Relaxed structures: In(101) on Y2SiO5(001) (X2 oxyorthosilicate structure)

The metal film is strained to fit the substrate, and the learned potential PET-MAD placed it. DFT then relaxed the substrate's upper half and the film's two nearest planes, with the rest of the film rigid.

The strained film alone (40 In atoms), relaxed in r2SCAN+rVV10:
40
Lattice="-2.8204 6.0694 0 -13.0612 -6.0694 0 0 0 29.2382" pbc="T T F"
In -5.697 -1.274 15.679
In -9.276 -0.676 15.738
In -12.583 -0.102 15.679
In -3.94 1.498 15.693
In -7.157 1.718 15.746
In -13.143 -5.673 15.774
In -11.205 -3.179 15.754
In -14.534 -2.641 15.766
In -10.639 2.42 15.753
In -5.317 4.532 15.769
In -2.356 0.221 18.326
In -3.747 3.239 18.329
In -9.735 -4.28 18.384
In -13.14 -3.74 18.385
In -7.701 -1.802 18.354
In -11.164 -1.229 18.366
In -14.531 -0.699 18.37
In -5.675 0.633 18.37
In -9.114 1.224 18.372
In -7.1 3.66 18.358
In -11.603 -4.822 20.908
In -9.555 -2.394 20.908
In -13.013 -1.787 20.908
In -4.049 -0.573 20.908
In -7.507 0.034 20.908
In -10.965 0.641 20.908
In -2 1.854 20.908
In -5.459 2.461 20.908
In -8.917 3.068 20.908
In -3.41 4.889 20.908
In -8.09 -3.49 23.608
In -11.548 -2.883 23.608
In -6.042 -1.062 23.608
In -9.5 -0.455 23.608
In -12.958 0.152 23.608
In -0.535 0.758 23.608
In -3.994 1.365 23.608
In -7.452 1.972 23.608
In -1.945 3.793 23.608
In -5.404 4.4 23.608

The substrate's slab alone (40 O, 8 Si and 16 Y atoms), relaxed in r2SCAN+rVV10:
64
Lattice="-2.8204 6.0694 0 -13.0612 -6.0694 0 0 0 29.2382" pbc="T T F"
O -8.947 -0.247 5.5
O -1.006 -0.247 5.5
Y -14.642 -1.059 5.669
Y -6.701 -1.059 5.669
O -13.717 -2.97 5.752
O -8.597 3.099 5.752
O -11.09 -5.138 6.25
O -5.97 0.931 6.25
O -10.925 -1.92 6.462
Y -9.966 1.644 6.514
Y -2.025 1.644 6.514
O -5.805 4.149 6.462
Si -9.483 -1.318 6.63
Si -4.363 4.751 6.63
O -8.233 -2.395 6.711
O -3.113 3.675 6.711
Y -12.323 -3.008 7.683
Si -13.267 0.547 7.696
Si -5.326 0.547 7.696
Y -7.203 3.062 7.683
O -13.658 -1.07 7.769
O -5.717 -1.07 7.769
O -11.691 0.838 7.824
O -3.75 0.838 7.824
O -9.261 -0.473 8.027
O -1.32 -0.473 8.027
O -9.256 2.332 8.432
O -1.315 2.332 8.432
O -11.341 -4.798 8.832
O -6.22 1.272 8.832
Y -7.558 -1.705 9.018
Y -2.437 4.365 9.018
Y -10.282 0.82 9.632
Y -2.341 0.82 9.632
O -11.735 -2.318 9.757
O -6.615 3.751 9.757
O -8.624 -3.265 10.244
O -3.503 2.805 10.244
O -8.608 -0.451 10.629
O -3.487 5.618 10.629
O -14.128 -1.785 10.864
O -6.187 -1.785 10.864
Si -12.539 -1.532 10.92
Si -4.598 -1.532 10.92
O -12.133 0.084 10.855
O -4.192 0.084 10.855
Y -10.678 -4.023 10.982
Y -5.558 2.046 10.982
Si -8.376 0.364 12.038
Si -0.435 0.364 12.038
O -9.621 1.449 11.966
O -1.68 1.449 11.966
O -12.049 -5.124 12.223
Y -7.911 -2.611 12.167
O -6.929 0.946 12.223
Y -2.791 3.458 12.167
O -11.82 -1.95 12.324
O -6.699 4.119 12.324
O -9.266 -4.092 12.905
O -4.146 1.977 12.905
Y -11.157 0.069 12.951
Y -3.216 0.069 12.951
O -8.922 -0.717 13.157
O -3.802 5.353 13.157

The strained film alone (40 In atoms), relaxed in r2SCAN+rVV10:
40
Lattice="-2.8204 6.0694 0 -13.0612 -6.0694 0 0 0 29.2382" pbc="T T F"
In -7.956 -3.67 15.656
In -11.415 -3.063 15.656
In -5.908 -1.243 15.656
In -9.367 -0.636 15.656
In -12.825 -0.029 15.656
In -0.402 0.578 15.656
In -3.86 1.185 15.656
In -7.318 1.792 15.656
In -1.812 3.613 15.656
In -5.27 4.22 15.656
In -9.997 -4.173 18.296
In -13.456 -3.566 18.296
In -7.949 -1.745 18.296
In -11.407 -1.138 18.296
In -14.866 -0.531 18.296
In -2.443 0.076 18.296
In -5.901 0.683 18.296
In -9.359 1.29 18.296
In -3.853 3.111 18.296
In -7.311 3.718 18.296
In -11.938 -4.701 20.836
In -6.431 -2.88 20.836
In -9.89 -2.273 20.836
In -13.348 -1.666 20.836
In -4.383 -0.452 20.836
In -7.841 0.155 20.836
In -11.3 0.762 20.836
In -2.335 1.975 20.836
In -5.793 2.582 20.836
In -3.745 5.01 20.836
In -8.424 -3.369 23.535
In -11.883 -2.762 23.535
In -6.376 -0.941 23.535
In -9.835 -0.334 23.535
In -13.293 0.273 23.535
In -0.87 0.88 23.535
In -4.328 1.486 23.535
In -7.786 2.093 23.535
In -2.28 3.914 23.535
In -5.738 4.521 23.535
